Relaxed surfaces of Mg4GaRh6P6 (Im-3m)

Miller indices refer to the conventional cell with roughly a = 7.9 Å. A slab's termination, or an adsorbate's site, needn't be the most stable one. Unless it was free, the lattice is the bulk crystal's, which may come from another functional.

A (111) slab with O added as an adsorbate (8 Ga, 32 Mg, 1 O, 48 P and 48 Rh atoms), relaxed in RPBE with the first 95 atoms held:
137
Lattice="11.4395 0 0 0 19.8138 0 0 0 23.6803" pbc="T T F"
Ga 0 19.812 5.831
P 2.03 5.438 6.684
P 9.41 5.438 6.684
P 0 8.945 6.68
P 3.692 15.336 6.677
P 7.748 15.336 6.677
P 5.72 18.857 6.68
Mg 5.72 3.293 6.844
Mg 0 13.218 6.84
Rh 4.296 0.808 7.166
Rh 7.143 0.808 7.166
Rh 2.837 3.308 7.158
Rh 8.603 3.308 7.158
Mg 0 3.521 7.216
Rh 4.27 5.751 7.178
Rh 7.169 5.751 7.178
Mg 2.757 8.195 7.207
Mg 8.683 8.195 7.207
Rh 1.412 10.723 7.171
Rh 10.028 10.723 7.171
Rh 2.848 13.239 7.179
Rh 8.591 13.239 7.179
Mg 5.72 13.311 7.204
Rh 1.446 15.705 7.159
Rh 9.993 15.705 7.159
Mg 3.042 18.059 7.214
Mg 8.398 18.059 7.214
P 1.913 1.1 7.408
P 9.526 1.1 7.408
P 5.72 7.662 7.404
P 3.782 11.03 7.401
P 7.657 11.03 7.401
P 0 17.611 7.408
Ga 0 6.635 7.906
Ga 5.72 16.479 7.883
P 3.811 2.2 9.032
P 7.629 2.2 9.032
P 5.72 5.506 9.032
P 1.909 12.107 9.032
P 9.531 12.107 9.032
P 0 15.413 9.032
Mg 0 0 9.423
Rh 2.86 0 9.423
Mg 5.72 0 9.423
Rh 8.58 0 9.423
Rh 1.43 2.477 9.423
Rh 10.01 2.477 9.423
Mg 2.86 4.953 9.423
Mg 8.58 4.953 9.423
Rh 4.29 7.43 9.423
Rh 7.15 7.43 9.423
Mg 0 9.907 9.423
Rh 2.86 9.907 9.423
Mg 5.72 9.907 9.423
Rh 8.58 9.907 9.423
Rh 4.29 12.384 9.423
Rh 7.15 12.384 9.423
Mg 2.86 14.86 9.423
Mg 8.58 14.86 9.423
Rh 1.43 17.337 9.423
Rh 10.01 17.337 9.423
P 0 4.4 9.814
P 1.909 7.707 9.814
P 9.531 7.707 9.814
P 5.72 14.307 9.814
P 3.811 17.614 9.814
P 7.629 17.614 9.814
Ga 5.72 3.302 10.59
Ga 0 13.209 10.59
P 0 2.204 11.367
P 3.811 8.805 11.367
P 7.629 8.805 11.367
P 5.72 12.111 11.367
P 1.909 18.712 11.367
P 9.531 18.712 11.367
Mg 2.86 1.651 11.758
Mg 8.58 1.651 11.758
Rh 1.43 4.128 11.758
Rh 10.01 4.128 11.758
Mg 0 6.605 11.758
Rh 2.86 6.605 11.758
Mg 5.72 6.605 11.758
Rh 8.58 6.605 11.758
Rh 1.43 9.081 11.758
Rh 10.01 9.081 11.758
Mg 2.86 11.558 11.758
Mg 8.58 11.558 11.758
Rh 4.29 14.035 11.758
Rh 7.15 14.035 11.758
Mg 0 16.512 11.758
Rh 2.86 16.512 11.758
Mg 5.72 16.512 11.758
Rh 8.58 16.512 11.758
Rh 4.29 18.988 11.758
Rh 7.15 18.988 11.758
P 11.415 11.05 12.07
P 5.719 1.073 12.193
P 3.795 4.411 12.155
P 7.651 4.421 12.176
P 1.934 14.32 12.205
P 9.514 14.322 12.183
Ga 0.003 0.025 13.291
Ga 5.56 9.82 13.266
P 0.076 9.044 13.741
P 1.944 5.374 13.779
P 9.489 5.497 13.78
P 7.629 15.409 13.776
P 3.828 15.458 13.774
P 5.741 18.699 13.78
Rh 1.416 10.922 13.91
Rh 7.182 0.796 14.04
Mg -0.001 3.179 13.977
Rh 2.883 3.212 13.993
Rh 8.577 3.279 14.019
Rh 4.299 5.752 14.025
Rh 7.117 5.8 14.02
Mg 8.32 8.377 13.953
Rh 9.972 10.749 14
Mg 5.723 12.963 13.968
Rh 8.553 13.195 14.034
Rh 1.431 15.733 14.037
Rh 10.007 15.719 14.034
Mg 2.689 18.257 13.976
Mg 8.758 18.267 13.971
Rh 4.284 0.767 14.053
Rh 2.93 13.268 14.077
Mg 2.565 8.045 14.172
Mg 5.727 3.278 14.355
Mg 11.417 13.275 14.371
P 2.028 1.132 14.513
P 9.426 1.18 14.504
P 5.656 7.552 14.511
P 3.656 11.087 14.485
P 7.723 11.076 14.506
P 11.431 17.488 14.495
O 0.564 7.998 14.808
Ga 5.736 16.518 15.356

A (111) slab with O added as an adsorbate (8 Ga, 32 Mg, 1 O, 48 P and 48 Rh atoms), relaxed in RPBE with the first 95 atoms held:
137
Lattice="11.4395 0 0 0 19.8138 0 0 0 23.6803" pbc="T T F"
Ga 0 19.812 5.831
P 2.03 5.438 6.684
P 9.41 5.438 6.684
P 0 8.945 6.68
P 3.692 15.336 6.677
P 7.748 15.336 6.677
P 5.72 18.857 6.68
Mg 5.72 3.293 6.844
Mg 0 13.218 6.84
Rh 4.296 0.808 7.166
Rh 7.143 0.808 7.166
Rh 2.837 3.308 7.158
Rh 8.603 3.308 7.158
Mg 0 3.521 7.216
Rh 4.27 5.751 7.178
Rh 7.169 5.751 7.178
Mg 2.757 8.195 7.207
Mg 8.683 8.195 7.207
Rh 1.412 10.723 7.171
Rh 10.028 10.723 7.171
Rh 2.848 13.239 7.179
Rh 8.591 13.239 7.179
Mg 5.72 13.311 7.204
Rh 1.446 15.705 7.159
Rh 9.993 15.705 7.159
Mg 3.042 18.059 7.214
Mg 8.398 18.059 7.214
P 1.913 1.1 7.408
P 9.526 1.1 7.408
P 5.72 7.662 7.404
P 3.782 11.03 7.401
P 7.657 11.03 7.401
P 0 17.611 7.408
Ga 0 6.635 7.906
Ga 5.72 16.479 7.883
P 3.811 2.2 9.032
P 7.629 2.2 9.032
P 5.72 5.506 9.032
P 1.909 12.107 9.032
P 9.531 12.107 9.032
P 0 15.413 9.032
Mg 0 0 9.423
Rh 2.86 0 9.423
Mg 5.72 0 9.423
Rh 8.58 0 9.423
Rh 1.43 2.477 9.423
Rh 10.01 2.477 9.423
Mg 2.86 4.953 9.423
Mg 8.58 4.953 9.423
Rh 4.29 7.43 9.423
Rh 7.15 7.43 9.423
Mg 0 9.907 9.423
Rh 2.86 9.907 9.423
Mg 5.72 9.907 9.423
Rh 8.58 9.907 9.423
Rh 4.29 12.384 9.423
Rh 7.15 12.384 9.423
Mg 2.86 14.86 9.423
Mg 8.58 14.86 9.423
Rh 1.43 17.337 9.423
Rh 10.01 17.337 9.423
P 0 4.4 9.814
P 1.909 7.707 9.814
P 9.531 7.707 9.814
P 5.72 14.307 9.814
P 3.811 17.614 9.814
P 7.629 17.614 9.814
Ga 5.72 3.302 10.59
Ga 0 13.209 10.59
P 0 2.204 11.367
P 3.811 8.805 11.367
P 7.629 8.805 11.367
P 5.72 12.111 11.367
P 1.909 18.712 11.367
P 9.531 18.712 11.367
Mg 2.86 1.651 11.758
Mg 8.58 1.651 11.758
Rh 1.43 4.128 11.758
Rh 10.01 4.128 11.758
Mg 0 6.605 11.758
Rh 2.86 6.605 11.758
Mg 5.72 6.605 11.758
Rh 8.58 6.605 11.758
Rh 1.43 9.081 11.758
Rh 10.01 9.081 11.758
Mg 2.86 11.558 11.758
Mg 8.58 11.558 11.758
Rh 4.29 14.035 11.758
Rh 7.15 14.035 11.758
Mg 0 16.512 11.758
Rh 2.86 16.512 11.758
Mg 5.72 16.512 11.758
Rh 8.58 16.512 11.758
Rh 4.29 18.988 11.758
Rh 7.15 18.988 11.758
P 11.389 11.003 12.108
P 5.722 1.076 12.192
P 3.792 4.421 12.168
P 7.664 4.381 12.163
P 1.92 14.315 12.164
P 9.506 14.32 12.188
Ga 6.073 9.675 13.247
Ga 0.013 0.01 13.316
P 9.58 5.42 13.79
P 1.977 5.5 13.791
P 11.434 8.83 13.774
P 7.634 15.426 13.782
P 3.836 15.453 13.777
P 5.725 18.708 13.779
Rh 4.276 0.792 14.044
Rh 7.184 0.781 14.04
Mg 0.031 3.165 13.98
Rh 8.636 3.204 14.003
Rh 2.892 3.277 14.01
Rh 7.222 5.666 14.04
Rh 4.367 5.794 14
Mg 8.723 8.152 14.044
Mg 3.131 8.408 13.958
Rh 1.276 10.846 14.023
Rh 9.91 10.752 13.982
Mg 5.72 13.071 13.971
Rh 8.523 13.213 14.044
Rh 1.435 15.713 14.021
Rh 10.022 15.727 14.027
Mg 2.681 18.269 13.974
Mg 8.767 18.257 13.977
Rh 2.917 13.231 14.055
Mg 5.743 3.255 14.35
Mg 11.371 13.271 14.328
P 9.439 1.11 14.526
P 2.031 1.181 14.508
P 5.909 7.464 14.467
P 7.704 11.085 14.516
P 0.016 17.478 14.513
O 4.373 10.013 14.58
P 3.301 11.199 14.792
Ga 5.728 16.529 15.353

A (111) slab with O added as an adsorbate (8 Ga, 32 Mg, 1 O, 48 P and 48 Rh atoms), relaxed in RPBE with the first 95 atoms held:
137
Lattice="11.4395 0 0 0 19.8138 0 0 0 23.6803" pbc="T T F"
Ga 0 19.812 5.831
P 2.03 5.438 6.684
P 9.41 5.438 6.684
P 0 8.945 6.68
P 3.692 15.336 6.677
P 7.748 15.336 6.677
P 5.72 18.857 6.68
Mg 5.72 3.293 6.844
Mg 0 13.218 6.84
Rh 4.296 0.808 7.166
Rh 7.143 0.808 7.166
Rh 2.837 3.308 7.158
Rh 8.603 3.308 7.158
Mg 0 3.521 7.216
Rh 4.27 5.751 7.178
Rh 7.169 5.751 7.178
Mg 2.757 8.195 7.207
Mg 8.683 8.195 7.207
Rh 1.412 10.723 7.171
Rh 10.028 10.723 7.171
Rh 2.848 13.239 7.179
Rh 8.591 13.239 7.179
Mg 5.72 13.311 7.204
Rh 1.446 15.705 7.159
Rh 9.993 15.705 7.159
Mg 3.042 18.059 7.214
Mg 8.398 18.059 7.214
P 1.913 1.1 7.408
P 9.526 1.1 7.408
P 5.72 7.662 7.404
P 3.782 11.03 7.401
P 7.657 11.03 7.401
P 0 17.611 7.408
Ga 0 6.635 7.906
Ga 5.72 16.479 7.883
P 3.811 2.2 9.032
P 7.629 2.2 9.032
P 5.72 5.506 9.032
P 1.909 12.107 9.032
P 9.531 12.107 9.032
P 0 15.413 9.032
Mg 0 0 9.423
Rh 2.86 0 9.423
Mg 5.72 0 9.423
Rh 8.58 0 9.423
Rh 1.43 2.477 9.423
Rh 10.01 2.477 9.423
Mg 2.86 4.953 9.423
Mg 8.58 4.953 9.423
Rh 4.29 7.43 9.423
Rh 7.15 7.43 9.423
Mg 0 9.907 9.423
Rh 2.86 9.907 9.423
Mg 5.72 9.907 9.423
Rh 8.58 9.907 9.423
Rh 4.29 12.384 9.423
Rh 7.15 12.384 9.423
Mg 2.86 14.86 9.423
Mg 8.58 14.86 9.423
Rh 1.43 17.337 9.423
Rh 10.01 17.337 9.423
P 0 4.4 9.814
P 1.909 7.707 9.814
P 9.531 7.707 9.814
P 5.72 14.307 9.814
P 3.811 17.614 9.814
P 7.629 17.614 9.814
Ga 5.72 3.302 10.59
Ga 0 13.209 10.59
P 0 2.204 11.367
P 3.811 8.805 11.367
P 7.629 8.805 11.367
P 5.72 12.111 11.367
P 1.909 18.712 11.367
P 9.531 18.712 11.367
Mg 2.86 1.651 11.758
Mg 8.58 1.651 11.758
Rh 1.43 4.128 11.758
Rh 10.01 4.128 11.758
Mg 0 6.605 11.758
Rh 2.86 6.605 11.758
Mg 5.72 6.605 11.758
Rh 8.58 6.605 11.758
Rh 1.43 9.081 11.758
Rh 10.01 9.081 11.758
Mg 2.86 11.558 11.758
Mg 8.58 11.558 11.758
Rh 4.29 14.035 11.758
Rh 7.15 14.035 11.758
Mg 0 16.512 11.758
Rh 2.86 16.512 11.758
Mg 5.72 16.512 11.758
Rh 8.58 16.512 11.758
Rh 4.29 18.988 11.758
Rh 7.15 18.988 11.758
P 1.93 14.288 12.141
P 9.51 14.288 12.141
P 5.72 1.072 12.195
P 3.805 4.437 12.165
P 7.634 4.437 12.165
P 0 10.976 12.175
Ga 0 0.461 13.208
Ga 5.72 9.883 13.353
P 1.946 5.532 13.788
P 9.494 5.532 13.788
P 0 8.841 13.783
P 3.846 15.404 13.77
P 7.594 15.404 13.77
P 5.72 18.712 13.783
Rh 4.256 0.803 14.036
Rh 7.183 0.803 14.036
Rh 2.909 3.344 14.018
Rh 8.53 3.344 14.018
Mg 0 3.497 14.043
Rh 4.316 5.844 14.021
Rh 7.124 5.844 14.021
Mg 2.972 8.334 13.981
Mg 8.468 8.334 13.981
Rh 1.462 10.745 14.017
Rh 9.977 10.745 14.017
Mg 5.72 12.975 13.972
Rh 2.918 13.165 14.018
Rh 8.521 13.165 14.018
Rh 1.465 15.624 14.046
Rh 9.975 15.624 14.046
Mg 2.563 18.3 13.96
Mg 8.876 18.3 13.96
Mg 5.72 3.312 14.333
Mg 0 13.153 14.302
P 2.021 1.287 14.464
P 9.418 1.287 14.464
P 5.72 7.61 14.539
P 3.7 11.047 14.529
P 7.739 11.047 14.529
O 0 18.657 14.622
P 0 17.069 14.794
Ga 5.72 16.515 15.319

A (111) slab with O added as an adsorbate (8 Ga, 32 Mg, 1 O, 48 P and 48 Rh atoms), relaxed in RPBE with the first 95 atoms held:
137
Lattice="11.4395 0 0 0 19.8138 0 0 0 23.6803" pbc="T T F"
Ga 0 19.812 5.831
P 2.03 5.438 6.684
P 9.41 5.438 6.684
P 0 8.945 6.68
P 3.692 15.336 6.677
P 7.748 15.336 6.677
P 5.72 18.857 6.68
Mg 5.72 3.293 6.844
Mg 0 13.218 6.84
Rh 4.296 0.808 7.166
Rh 7.143 0.808 7.166
Rh 2.837 3.308 7.158
Rh 8.603 3.308 7.158
Mg 0 3.521 7.216
Rh 4.27 5.751 7.178
Rh 7.169 5.751 7.178
Mg 2.757 8.195 7.207
Mg 8.683 8.195 7.207
Rh 1.412 10.723 7.171
Rh 10.028 10.723 7.171
Rh 2.848 13.239 7.179
Rh 8.591 13.239 7.179
Mg 5.72 13.311 7.204
Rh 1.446 15.705 7.159
Rh 9.993 15.705 7.159
Mg 3.042 18.059 7.214
Mg 8.398 18.059 7.214
P 1.913 1.1 7.408
P 9.526 1.1 7.408
P 5.72 7.662 7.404
P 3.782 11.03 7.401
P 7.657 11.03 7.401
P 0 17.611 7.408
Ga 0 6.635 7.906
Ga 5.72 16.479 7.883
P 3.811 2.2 9.032
P 7.629 2.2 9.032
P 5.72 5.506 9.032
P 1.909 12.107 9.032
P 9.531 12.107 9.032
P 0 15.413 9.032
Mg 0 0 9.423
Rh 2.86 0 9.423
Mg 5.72 0 9.423
Rh 8.58 0 9.423
Rh 1.43 2.477 9.423
Rh 10.01 2.477 9.423
Mg 2.86 4.953 9.423
Mg 8.58 4.953 9.423
Rh 4.29 7.43 9.423
Rh 7.15 7.43 9.423
Mg 0 9.907 9.423
Rh 2.86 9.907 9.423
Mg 5.72 9.907 9.423
Rh 8.58 9.907 9.423
Rh 4.29 12.384 9.423
Rh 7.15 12.384 9.423
Mg 2.86 14.86 9.423
Mg 8.58 14.86 9.423
Rh 1.43 17.337 9.423
Rh 10.01 17.337 9.423
P 0 4.4 9.814
P 1.909 7.707 9.814
P 9.531 7.707 9.814
P 5.72 14.307 9.814
P 3.811 17.614 9.814
P 7.629 17.614 9.814
Ga 5.72 3.302 10.59
Ga 0 13.209 10.59
P 0 2.204 11.367
P 3.811 8.805 11.367
P 7.629 8.805 11.367
P 5.72 12.111 11.367
P 1.909 18.712 11.367
P 9.531 18.712 11.367
Mg 2.86 1.651 11.758
Mg 8.58 1.651 11.758
Rh 1.43 4.128 11.758
Rh 10.01 4.128 11.758
Mg 0 6.605 11.758
Rh 2.86 6.605 11.758
Mg 5.72 6.605 11.758
Rh 8.58 6.605 11.758
Rh 1.43 9.081 11.758
Rh 10.01 9.081 11.758
Mg 2.86 11.558 11.758
Mg 8.58 11.558 11.758
Rh 4.29 14.035 11.758
Rh 7.15 14.035 11.758
Mg 0 16.512 11.758
Rh 2.86 16.512 11.758
Mg 5.72 16.512 11.758
Rh 8.58 16.512 11.758
Rh 4.29 18.988 11.758
Rh 7.15 18.988 11.758
P 0 11.045 12.085
P 5.72 1.073 12.193
P 3.791 4.417 12.166
P 7.648 4.417 12.166
P 1.929 14.319 12.191
P 9.51 14.319 12.191
Ga 0 0.032 13.287
Ga 5.72 9.851 13.269
P 0 8.987 13.725
P 1.958 5.449 13.779
P 9.482 5.449 13.779
P 3.815 15.423 13.776
P 7.624 15.423 13.776
P 5.72 18.699 13.781
Rh 4.27 0.782 14.046
Rh 7.169 0.782 14.046
Mg 0 3.195 13.979
Rh 2.876 3.251 14.007
Rh 8.564 3.251 14.007
Rh 4.313 5.785 14.023
Rh 7.127 5.785 14.023
Mg 2.944 8.292 14.001
Mg 8.496 8.292 14.001
Rh 1.443 10.801 13.963
Rh 9.996 10.801 13.963
Mg 5.72 12.978 13.969
Rh 1.431 15.719 14.035
Rh 10.009 15.719 14.035
Mg 2.682 18.263 13.972
Mg 8.758 18.263 13.972
Rh 2.901 13.216 14.05
Rh 8.538 13.216 14.05
Mg 5.72 3.281 14.354
Mg 0 13.256 14.364
P 2.021 1.162 14.507
P 9.419 1.162 14.507
P 5.72 7.566 14.52
P 3.691 11.068 14.5
P 7.749 11.068 14.5
P 0 17.483 14.495
O 0 7.842 14.754
Ga 5.72 16.513 15.357

A (111) slab (8 Ga, 32 Mg, 48 P and 48 Rh atoms), relaxed in RPBE with the first 95 atoms held:
136
Lattice="11.4395 0 0 0 19.8138 0 0 0 23.6803" pbc="T T F"
Ga 0 19.812 5.831
P 2.03 5.438 6.684
P 9.41 5.438 6.684
P 0 8.945 6.68
P 3.692 15.336 6.677
P 7.748 15.336 6.677
P 5.72 18.857 6.68
Mg 5.72 3.293 6.844
Mg 0 13.218 6.84
Rh 4.296 0.808 7.166
Rh 7.143 0.808 7.166
Rh 2.837 3.308 7.158
Rh 8.603 3.308 7.158
Mg 0 3.521 7.216
Rh 4.27 5.751 7.178
Rh 7.169 5.751 7.178
Mg 2.757 8.195 7.207
Mg 8.683 8.195 7.207
Rh 1.412 10.723 7.171
Rh 10.028 10.723 7.171
Rh 2.848 13.239 7.179
Rh 8.591 13.239 7.179
Mg 5.72 13.311 7.204
Rh 1.446 15.705 7.159
Rh 9.993 15.705 7.159
Mg 3.042 18.059 7.214
Mg 8.398 18.059 7.214
P 1.913 1.1 7.408
P 9.526 1.1 7.408
P 5.72 7.662 7.404
P 3.782 11.03 7.401
P 7.657 11.03 7.401
P 0 17.611 7.408
Ga 0 6.635 7.906
Ga 5.72 16.479 7.883
P 3.811 2.2 9.032
P 7.629 2.2 9.032
P 5.72 5.506 9.032
P 1.909 12.107 9.032
P 9.531 12.107 9.032
P 0 15.413 9.032
Mg 0 0 9.423
Rh 2.86 0 9.423
Mg 5.72 0 9.423
Rh 8.58 0 9.423
Rh 1.43 2.477 9.423
Rh 10.01 2.477 9.423
Mg 2.86 4.953 9.423
Mg 8.58 4.953 9.423
Rh 4.29 7.43 9.423
Rh 7.15 7.43 9.423
Mg 0 9.907 9.423
Rh 2.86 9.907 9.423
Mg 5.72 9.907 9.423
Rh 8.58 9.907 9.423
Rh 4.29 12.384 9.423
Rh 7.15 12.384 9.423
Mg 2.86 14.86 9.423
Mg 8.58 14.86 9.423
Rh 1.43 17.337 9.423
Rh 10.01 17.337 9.423
P 0 4.4 9.814
P 1.909 7.707 9.814
P 9.531 7.707 9.814
P 5.72 14.307 9.814
P 3.811 17.614 9.814
P 7.629 17.614 9.814
Ga 5.72 3.302 10.59
Ga 0 13.209 10.59
P 0 2.204 11.367
P 3.811 8.805 11.367
P 7.629 8.805 11.367
P 5.72 12.111 11.367
P 1.909 18.712 11.367
P 9.531 18.712 11.367
Mg 2.86 1.651 11.758
Mg 8.58 1.651 11.758
Rh 1.43 4.128 11.758
Rh 10.01 4.128 11.758
Mg 0 6.605 11.758
Rh 2.86 6.605 11.758
Mg 5.72 6.605 11.758
Rh 8.58 6.605 11.758
Rh 1.43 9.081 11.758
Rh 10.01 9.081 11.758
Mg 2.86 11.558 11.758
Mg 8.58 11.558 11.758
Rh 4.29 14.035 11.758
Rh 7.15 14.035 11.758
Mg 0 16.512 11.758
Rh 2.86 16.512 11.758
Mg 5.72 16.512 11.758
Rh 8.58 16.512 11.758
Rh 4.29 18.988 11.758
Rh 7.15 18.988 11.758
P 5.72 1.076 12.188
P 3.79 4.419 12.176
P 7.65 4.418 12.176
P 0 10.981 12.17
P 1.926 14.317 12.182
P 9.513 14.317 12.181
Ga 0 0.034 13.29
Ga 5.72 9.882 13.268
P 1.932 5.484 13.784
P 9.508 5.483 13.783
P 0 8.849 13.783
P 3.81 15.414 13.778
P 7.629 15.414 13.778
P 5.72 18.71 13.782
Rh 4.267 0.797 14.04
Rh 7.172 0.797 14.04
Mg 0 3.198 13.98
Rh 2.865 3.273 14.014
Rh 8.575 3.273 14.015
Rh 4.305 5.798 14.023
Rh 7.135 5.798 14.023
Mg 2.964 8.319 13.976
Mg 8.478 8.318 13.976
Rh 1.454 10.756 14.013
Rh 9.984 10.755 14.013
Mg 5.72 12.991 13.968
Rh 2.893 13.204 14.038
Rh 8.547 13.204 14.038
Rh 1.426 15.71 14.028
Rh 10.013 15.71 14.028
Mg 2.677 18.265 13.969
Mg 8.763 18.265 13.969
Mg 5.72 3.292 14.347
Mg 0 13.216 14.348
P 2.02 1.174 14.503
P 9.419 1.173 14.503
P 5.72 7.575 14.499
P 3.697 11.069 14.493
P 7.741 11.07 14.492
P 0 17.477 14.5
Ga 5.72 16.511 15.353

A (111) slab with CO added as an adsorbate (1 C, 8 Ga, 32 Mg, 1 O, 48 P and 48 Rh atoms), relaxed in RPBE with the first 95 atoms held:
138
Lattice="11.4395 0 0 0 19.8138 0 0 0 23.6803" pbc="T T F"
Ga 0 19.812 5.831
P 2.03 5.438 6.684
P 9.41 5.438 6.684
P 0 8.945 6.68
P 3.692 15.336 6.677
P 7.748 15.336 6.677
P 5.72 18.857 6.68
Mg 5.72 3.293 6.844
Mg 0 13.218 6.84
Rh 4.296 0.808 7.166
Rh 7.143 0.808 7.166
Rh 2.837 3.308 7.158
Rh 8.603 3.308 7.158
Mg 0 3.521 7.216
Rh 4.27 5.751 7.178
Rh 7.169 5.751 7.178
Mg 2.757 8.195 7.207
Mg 8.683 8.195 7.207
Rh 1.412 10.723 7.171
Rh 10.028 10.723 7.171
Rh 2.848 13.239 7.179
Rh 8.591 13.239 7.179
Mg 5.72 13.311 7.204
Rh 1.446 15.705 7.159
Rh 9.993 15.705 7.159
Mg 3.042 18.059 7.214
Mg 8.398 18.059 7.214
P 1.913 1.1 7.408
P 9.526 1.1 7.408
P 5.72 7.662 7.404
P 3.782 11.03 7.401
P 7.657 11.03 7.401
P 0 17.611 7.408
Ga 0 6.635 7.906
Ga 5.72 16.479 7.883
P 3.811 2.2 9.032
P 7.629 2.2 9.032
P 5.72 5.506 9.032
P 1.909 12.107 9.032
P 9.531 12.107 9.032
P 0 15.413 9.032
Mg 0 0 9.423
Rh 2.86 0 9.423
Mg 5.72 0 9.423
Rh 8.58 0 9.423
Rh 1.43 2.477 9.423
Rh 10.01 2.477 9.423
Mg 2.86 4.953 9.423
Mg 8.58 4.953 9.423
Rh 4.29 7.43 9.423
Rh 7.15 7.43 9.423
Mg 0 9.907 9.423
Rh 2.86 9.907 9.423
Mg 5.72 9.907 9.423
Rh 8.58 9.907 9.423
Rh 4.29 12.384 9.423
Rh 7.15 12.384 9.423
Mg 2.86 14.86 9.423
Mg 8.58 14.86 9.423
Rh 1.43 17.337 9.423
Rh 10.01 17.337 9.423
P 0 4.4 9.814
P 1.909 7.707 9.814
P 9.531 7.707 9.814
P 5.72 14.307 9.814
P 3.811 17.614 9.814
P 7.629 17.614 9.814
Ga 5.72 3.302 10.59
Ga 0 13.209 10.59
P 0 2.204 11.367
P 3.811 8.805 11.367
P 7.629 8.805 11.367
P 5.72 12.111 11.367
P 1.909 18.712 11.367
P 9.531 18.712 11.367
Mg 2.86 1.651 11.758
Mg 8.58 1.651 11.758
Rh 1.43 4.128 11.758
Rh 10.01 4.128 11.758
Mg 0 6.605 11.758
Rh 2.86 6.605 11.758
Mg 5.72 6.605 11.758
Rh 8.58 6.605 11.758
Rh 1.43 9.081 11.758
Rh 10.01 9.081 11.758
Mg 2.86 11.558 11.758
Mg 8.58 11.558 11.758
Rh 4.29 14.035 11.758
Rh 7.15 14.035 11.758
Mg 0 16.512 11.758
Rh 2.86 16.512 11.758
Mg 5.72 16.512 11.758
Rh 8.58 16.512 11.758
Rh 4.29 18.988 11.758
Rh 7.15 18.988 11.758
P 5.718 1.072 12.184
P 7.642 4.408 12.152
P 3.801 4.453 12.208
P -0.001 10.981 12.168
P 1.924 14.32 12.181
P 9.516 14.319 12.184
Ga 5.699 9.893 13.203
Ga 11.424 0.033 13.284
P 1.787 5.503 13.734
P 9.43 5.487 13.79
P 11.435 8.857 13.79
P 3.808 15.419 13.777
P 7.624 15.422 13.777
P 5.706 18.717 13.788
Rh 4.253 0.81 14.035
Rh 7.16 0.793 14.042
Mg 11.405 3.185 13.98
Rh 2.823 3.3 14.027
Rh 8.544 3.272 14.008
Rh 7.05 5.79 13.958
Mg 2.918 8.34 14.01
Mg 8.488 8.312 13.983
Rh 1.45 10.77 14.011
Rh 9.979 10.76 14.011
Mg 5.715 12.997 13.974
Rh 2.887 13.214 14.038
Rh 8.543 13.212 14.037
Rh 1.422 15.717 14.026
Rh 10.01 15.717 14.03
Mg 2.674 18.267 13.966
Mg 8.753 18.268 13.974
Mg 5.688 3.281 14.314
Rh 4.121 5.839 14.317
Mg 11.435 13.222 14.35
P 2.008 1.191 14.478
P 9.409 1.172 14.505
P 5.769 7.642 14.451
P 3.696 11.079 14.489
P 7.733 11.075 14.47
P 11.438 17.486 14.5
Ga 5.714 16.517 15.357
C 4.088 5.683 16.184
O 4.034 5.565 17.339
